Relaxed point defects in Lu10Li10O19 (P21/m)

Each is one defect in a periodic cell, named by the atoms that it adds and removes. Nearby atoms may have rearranged, and its site needn't be the most stable one. Unless it was free, the lattice is the bulk crystal's, which may come from another functional.

One Lu vacancy (Li40Lu39O76, net moment 1 μB), relaxed in r2SCAN:
155
Lattice="-0.0056 0 10.4567 10.8979 0 -0.0061 0 16.4828 0" pbc="T T T"
Lu 1.532 0.876 0.166
Lu 1.668 4.111 0.208
Lu 1.535 7.414 0.232
Lu 1.559 10.702 0.248
Lu 1.554 14.078 0.254
Li 4.722 0.851 0.46
Li 4.803 4.136 0.502
Li 4.706 7.425 0.497
Li 4.681 10.748 0.494
Li 4.689 14.025 0.476
O 8.644 0.871 0.933
O 8.666 4.111 0.885
O 0.278 2.565 1.01
O 8.617 7.455 0.966
O 8.604 10.715 0.989
O 8.618 14.048 1.01
O 0.305 5.745 1.195
O 0.319 15.733 1.242
O 5.792 2.5 1.325
O 5.774 5.798 1.35
O 0.28 9.043 1.26
O 5.7 12.361 1.349
O 5.744 15.671 1.319
O 5.721 9.07 1.354
O 3.177 0.853 1.567
O 3.239 4.162 1.582
O 3.159 7.41 1.647
O 3.17 10.696 1.643
O 3.18 14.03 1.622
Li 10.284 4.03 1.924
Li 10.195 1.091 2.116
Li 10.117 7.487 2.113
Li 10.108 10.638 2.16
Li 10.137 14.265 2.198
Lu 6.925 10.732 2.349
Lu 6.99 0.827 2.352
Lu 7.038 4.114 2.367
Lu 6.97 7.434 2.373
Lu 6.923 14.036 2.37
Lu 3.926 2.482 2.806
Lu 3.939 9.068 2.849
Lu 3.931 15.694 2.802
Lu 3.972 5.766 2.859
Lu 3.841 12.388 2.867
Li 0.864 5.978 3.008
Li 0.792 9.061 3.103
Li 0.867 16.082 3.078
Li 0.697 12.44 3.222
O 7.732 2.467 3.574
O 7.768 5.803 3.568
O 7.741 9.098 3.574
O 7.657 12.363 3.584
O 7.669 15.649 3.595
O 5.155 0.839 3.797
O 5.216 4.162 3.825
O 5.11 14.006 3.842
O 10.46 0.755 3.937
O 5.186 7.431 3.861
O 10.642 7.445 3.943
O 5.133 10.721 3.865
O 10.616 10.737 4.022
O 10.584 13.957 4.045
O 2.277 5.737 4.216
O 2.293 9.063 4.258
O 2.241 12.434 4.339
O 2.361 15.869 4.253
O 2.58 2.414 4.403
Li 6.145 2.347 4.735
Li 6.228 5.762 4.709
Li 6.211 9.1 4.725
Li 6.121 12.399 4.705
Li 6.116 15.821 4.761
Lu 9.254 12.371 4.925
Li 1.215 1.099 5.007
Lu 9.376 2.359 4.987
Lu 9.35 5.846 5.016
Lu 9.388 9.101 4.963
Lu 9.369 15.628 4.97
Li 3.531 0.902 5.235
Lu 1.576 10.689 5.423
Lu 1.556 14.328 5.403
Lu 1.709 3.974 5.453
Lu 1.537 7.368 5.464
Li 4.775 4.094 5.704
Li 4.713 7.428 5.729
Li 4.688 10.739 5.74
Li 4.68 14.049 5.72
O 8.674 4.149 6.128
O 8.591 0.809 6.178
O 8.615 7.455 6.182
O 8.614 10.716 6.204
O 8.559 13.935 6.201
O 0.263 2.571 6.34
O 0.285 5.785 6.44
O 0.279 9.059 6.484
O 0.118 15.508 6.542
O 5.809 2.586 6.604
O 5.775 5.82 6.576
O 5.72 9.087 6.584
O 5.686 12.354 6.58
O 5.729 15.599 6.618
O 3.25 4.166 6.859
O 3.166 7.42 6.869
O 3.144 10.717 6.873
O 3.129 14.058 6.855
O 2.992 0.922 7.05
Li 10.283 4.082 7.151
Li 10.18 0.724 7.258
Li 10.118 7.456 7.337
Li 10.031 10.498 7.413
Li 9.95 14.223 7.436
Lu 6.926 0.823 7.537
Lu 7.06 4.149 7.566
Lu 6.972 7.454 7.595
Lu 6.941 10.75 7.592
Lu 6.923 14.016 7.6
Li 1.351 1.824 7.779
Lu 4.034 2.492 8.044
Lu 3.895 15.742 8.016
Lu 3.985 5.781 8.083
Lu 3.927 9.085 8.082
Lu 3.868 12.414 8.07
Li 0.868 6.01 8.23
Li 0.797 9.077 8.331
Li 0.783 15.61 8.299
Li 0.672 12.382 8.492
O 7.758 2.473 8.746
O 7.769 5.831 8.804
O 7.754 9.108 8.796
O 7.694 12.36 8.84
O 7.759 15.657 8.783
O 5.212 0.843 9.069
O 10.629 0.756 9.131
O 5.24 4.187 9.103
O 5.192 7.453 9.09
O 5.144 10.727 9.086
O 5.141 13.997 9.088
O 10.627 7.447 9.184
O 10.606 10.731 9.212
O 10.589 13.976 9.238
O 2.322 2.516 9.403
O 2.283 5.793 9.433
O 2.287 9.06 9.485
O 2.254 12.372 9.516
O 2.286 15.663 9.472
Li 6.268 2.499 9.93
Li 6.23 5.778 9.937
Li 6.208 9.091 9.946
Li 6.14 12.379 9.932
Li 6.203 15.669 9.912
Lu 9.379 2.396 10.125
Lu 9.382 9.115 10.206
Lu 9.387 15.664 10.21
Lu 9.335 5.852 10.251
Lu 9.3 12.397 10.251
